Relaxed structures: InP/In0.5Ga0.5As0.9375P0.0625 on In0.375Ga0.625As(001)

Each layer is strained to the substrate's lattice, and an alloy is one quasirandom cell.

Bulk In0.5Ga0.5As0.9375P0.0625, strained in its (001) plane (15 As, 8 Ga, 8 In and 1 P atoms), relaxed in r2SCAN+rVV10:
32
Lattice="8.2222 0 0 0 8.2222 0 0 0 11.7869" pbc="T T T"
In 0.035 4.186 0.64
In 0.042 8.138 0.643
Ga 4.071 4.156 0.681
In 4.074 8.186 0.69
As 6.068 4.119 2.076
As 6.183 0 2.196
As 2.152 4.221 2.199
As 2.046 8.109 2.32
In 2.088 2.09 3.732
In 6.13 2.098 3.726
Ga 2.096 6.126 3.736
In 6.132 6.13 3.728
As 0.105 6.06 5.154
As 8.218 2.165 5.271
As 4.009 6.164 5.269
As 4.109 2.051 5.389
Ga 0.037 4.15 6.674
Ga 4.08 4.151 6.698
In 0.033 8.189 6.68
Ga 4.072 8.176 6.71
As 6.178 4.223 8.009
As 2.051 4.123 8.116
As 6.07 8.109 8.117
As 2.149 8.217 8.224
Ga 2.09 2.093 9.533
In 6.132 2.089 9.527
Ga 6.18 6.129 9.546
Ga 2.041 6.135 9.558
P 8.221 6.161 10.823
As 0.107 2.05 10.938
As 4.11 6.066 10.935
As 4.002 2.162 11.052

A superlattice of the two layers (23 As, 10 Ga, 38 In and 25 P atoms), relaxed in r2SCAN:
96
Lattice="8.2222 0 0 0 8.2222 0 0 0 35.5728" pbc="T T T"
In 0.015 4.133 0.814
In 4.094 4.128 0.81
In 0.015 8.199 0.764
In 4.094 8.203 0.804
P 2.055 4.113 2.307
P 6.165 4.129 2.272
P 2.044 8.218 2.288
P 6.176 8.201 2.253
In 6.169 2.049 3.732
In 2.052 2.05 3.772
In 2.053 6.171 3.779
In 6.167 6.171 3.771
P 4.121 2.053 5.235
P 8.211 2.054 5.238
P 4.113 6.168 5.251
P 8.219 6.167 5.253
In 4.113 0.004 6.727
In 8.219 0.003 6.726
In 4.113 4.106 6.725
In 8.219 4.107 6.725
P 2.054 0.001 8.203
P 6.167 0 8.206
P 2.053 4.109 8.207
P 6.168 4.11 8.21
In 2.051 2.052 9.688
In 6.171 2.052 9.687
In 2.052 6.169 9.689
In 6.17 6.169 9.687
P 8.221 2.043 11.175
P 4.112 2.051 11.157
P 4.113 6.17 11.163
P 8.22 6.178 11.179
In 4.116 0.003 12.644
In 4.117 4.107 12.631
In 8.217 4.108 12.639
In 8.217 0.003 12.684
P 2.076 0.003 14.142
P 2.059 4.108 14.1
P 6.164 4.099 14.121
P 6.146 0.011 14.161
In 2.077 2.075 15.603
In 6.146 2.074 15.648
In 2.077 6.148 15.593
In 6.147 6.148 15.603
P 0.005 6.165 17.04
P 0.022 2.053 17.074
P 4.107 6.077 17.118
P 4.088 2.151 17.154
In 0.025 4.125 18.53
Ga 4.093 4.132 18.482
In 0.03 8.204 18.53
In 4.092 8.21 18.529
As 6.05 4.11 19.93
As 2.179 4.191 20.017
As 6.171 0.01 20.064
As 2.063 8.13 20.152
Ga 2.106 6.119 21.533
In 2.105 2.091 21.576
In 6.114 2.103 21.579
In 6.132 6.127 21.561
As 0.117 6.059 22.957
As 0 2.168 23.088
As 4.005 6.162 23.083
As 4.108 2.05 23.236
Ga 0.044 4.154 24.479
Ga 4.08 4.156 24.512
In 0.035 8.187 24.481
Ga 4.069 8.168 24.528
As 6.182 4.226 25.804
As 2.052 4.125 25.914
As 6.072 8.106 25.916
As 2.146 8.216 26.027
Ga 2.092 2.097 27.32
In 6.13 2.092 27.315
Ga 2.039 6.133 27.347
Ga 6.181 6.127 27.335
P -0.001 6.158 28.594
As 0.108 2.054 28.711
As 4.108 6.059 28.714
As 4 2.171 28.837
In 0.033 4.188 30.191
In 0.044 8.135 30.183
In 4.07 8.185 30.234
Ga 4.064 4.163 30.258
As 6.08 4.125 31.629
As 6.184 8.219 31.716
As 2.128 4.235 31.765
As 2.042 8.102 31.851
In 6.157 2.085 33.243
In 2.058 2.079 33.252
Ga 2.071 6.147 33.3
In 6.15 6.147 33.263
As 0.087 6.14 34.731
As 4.111 2.058 34.83
As 8.216 2.079 34.815
As 4.022 6.162 34.764
